Relaxed structures: Pd3Bi2MnO8

In Pd3Bi2MnO8, one Bi atom in 4 was replaced by Si, Sn or Pb. All runs used one cell of 28 atoms, in which the atoms and the lattice relaxed.

Pd3Bi2MnO8 (P-1), spin-polarized, relaxed in r2SCAN:
{"group": "P-1", "cell": {"a": 5.64, "b": 5.92, "c": 6.493, "alpha": 114.95, "beta": 96.42, "gamma": 109.93}, "sites": [["Bi", "2i", 0.3588, 0.7449, 0.6536], ["Mn", "1a", 0, 0, 0], ["O", "2i", 0.0237, 0.3555, 0.2386], ["O", "2i", 0.1301, 0.9048, 0.2193], ["O", "2i", 0.3377, 0.3591, 0.6483], ["O", "2i", 0.3571, 0.1423, 0.9969], ["Pd", "1b", 0, 0, 0.5], ["Pd", "1c", 0, 0.5, 0], ["Pd", "1e", 0.5, 0.5, 0]]}

Pd3Bi2MnO8 (P-1), spin-polarized, relaxed in PBEsol:
{"group": "P-1", "cell": {"a": 5.55, "b": 5.883, "c": 6.449, "alpha": 114.93, "beta": 96.58, "gamma": 109.63}, "sites": [["Bi", "2i", 0.361, 0.7483, 0.6479], ["Mn", "1a", 0, 0, 0], ["O", "2i", 0.0261, 0.3572, 0.2373], ["O", "2i", 0.1356, 0.9052, 0.2203], ["O", "2i", 0.3426, 0.3563, 0.6466], ["O", "2i", 0.358, 0.1427, 0.9958], ["Pd", "1b", 0, 0, 0.5], ["Pd", "1c", 0, 0.5, 0], ["Pd", "1e", 0.5, 0.5, 0]]}

Sn substituting for Bi in Pd3Bi2MnO8 (P-1), 1 in 4, spin-polarized, relaxed in r2SCAN:
28
Lattice="3.5248 5.6231 -0.0135 2.7596 -2.3908 -5.6542 -4.8077 3.0646 -5.6604" pbc="T T T"
O 0.121 3.194 -9.375
Pd 1.127 4.727 -8.489
O -1.378 0.647 -7.631
Sn -2.09 2.775 -7.562
Bi 3.497 2.867 -7.626
O 1.497 1.935 -6.986
O -0.526 7.456 -6.981
O 1.993 -1.177 -6.919
O 0 4.373 -6.903
Pd -1.022 0.342 -5.663
Pd 1.748 0.375 -5.669
O 4.574 2.388 -5.656
Mn 0.722 3.149 -5.663
O -3.12 3.9 -5.657
O 2.447 3.983 -5.681
Pd -3.035 5.873 -5.677
Pd -0.26 5.919 -5.66
O -0.97 2.321 -5.634
O 1.981 -1.192 -4.383
O 1.505 1.931 -4.425
O -0.515 7.484 -4.423
O -0.006 4.36 -4.34
Bi -2.059 3.446 -3.685
Bi 3.531 3.508 -3.704
O 2.85 5.652 -3.691
Pd 0.382 1.565 -2.838
O 1.399 3.126 -1.996
Mn 3.521 5.621 -0.024

Sn substituting for Bi in Pd3Bi2MnO8 (P-1), 1 in 4, spin-polarized, relaxed in PBEsol:
28
Lattice="3.4899 5.5927 -0.0133 2.7422 -2.3841 -5.5938 -4.7735 3.0565 -5.5983" pbc="T T T"
O 0.064 3.188 -9.247
Pd 1.107 4.698 -8.399
O -1.341 0.633 -7.564
Bi 3.475 2.879 -7.572
Sn -2.068 2.781 -7.536
O 1.471 1.911 -6.919
O -0.54 7.417 -6.917
O 1.963 -1.173 -6.845
O -0.029 4.35 -6.834
Pd -1.012 0.341 -5.601
Pd 1.735 0.373 -5.604
O -0.965 2.305 -5.57
O 4.535 2.372 -5.58
Mn 0.709 3.132 -5.606
O -3.091 3.891 -5.611
O 2.425 3.965 -5.628
Pd -3.022 5.851 -5.611
Pd -0.267 5.892 -5.602
O 1.512 1.924 -4.371
O -0.501 7.445 -4.371
O 1.989 -1.175 -4.314
O -0.007 4.355 -4.285
Bi -2.041 3.401 -3.614
Bi 3.494 3.455 -3.634
O 2.796 5.635 -3.641
Pd 0.378 1.56 -2.805
O 1.415 3.099 -1.982
Mn 0.004 0.001 -0.008

Pb substituting for Bi in Pd3Bi2MnO8 (P-1), 1 in 4, spin-polarized, relaxed in r2SCAN:
28
Lattice="3.5444 5.6321 -0.0122 2.7663 -2.389 -5.6577 -4.8363 3.0662 -5.678" pbc="T T T"
O 0.106 3.2 -9.381
Pd 1.155 4.727 -8.505
O -1.313 0.58 -7.655
Pb -2.013 2.886 -7.74
Bi 3.486 2.87 -7.603
O 1.501 1.94 -6.97
O -0.627 7.453 -7.004
O 1.977 -1.174 -6.916
O 0.027 4.377 -6.916
Pd -1.024 0.345 -5.675
Pd 1.738 0.379 -5.666
Pd 4.526 0.42 -5.659
Mn 0.734 3.154 -5.651
O -3.171 3.905 -5.658
O 2.459 3.993 -5.679
Pd -0.272 5.93 -5.691
O -0.941 2.321 -5.603
O 4.58 2.393 -5.645
O -0.522 7.486 -4.454
O 1.962 -1.187 -4.38
O 1.507 1.931 -4.408
O -0.002 4.382 -4.356
Bi -2.058 3.414 -3.753
Bi 3.549 3.557 -3.683
O 2.851 5.677 -3.694
Pd 0.351 1.579 -2.834
O 1.381 3.114 -1.977
Mn 3.529 5.611 -0.038

Pb substituting for Bi in Pd3Bi2MnO8 (P-1), 1 in 4, spin-polarized, relaxed in PBEsol:
28
Lattice="3.5114 5.602 -0.014 2.7501 -2.3804 -5.6073 -4.7976 3.0557 -5.6225" pbc="T T T"
O 0.083 3.201 -9.285
Pd 1.145 4.704 -8.428
Pb -2.011 2.885 -7.674
O -1.275 0.57 -7.589
Bi 3.469 2.879 -7.574
O 1.951 -1.169 -6.862
O 1.478 1.92 -6.919
O 0.01 4.358 -6.857
O -0.622 7.41 -6.944
Pd -1.013 0.341 -5.617
Pd 1.729 0.376 -5.618
Pd 4.496 0.416 -5.612
O 4.545 2.376 -5.59
Mn 0.726 3.137 -5.602
O -3.142 3.894 -5.61
O 2.44 3.973 -5.636
Pd -0.27 5.901 -5.636
O -0.937 2.305 -5.543
O 1.514 1.92 -4.365
O -0.505 7.451 -4.406
O 1.963 -1.175 -4.341
O 0.006 4.372 -4.307
Bi -2.045 3.385 -3.671
O 2.799 5.655 -3.65
Bi 3.516 3.498 -3.631
Pd 0.348 1.571 -2.811
O 1.396 3.087 -1.974
Mn 3.498 5.586 -0.039
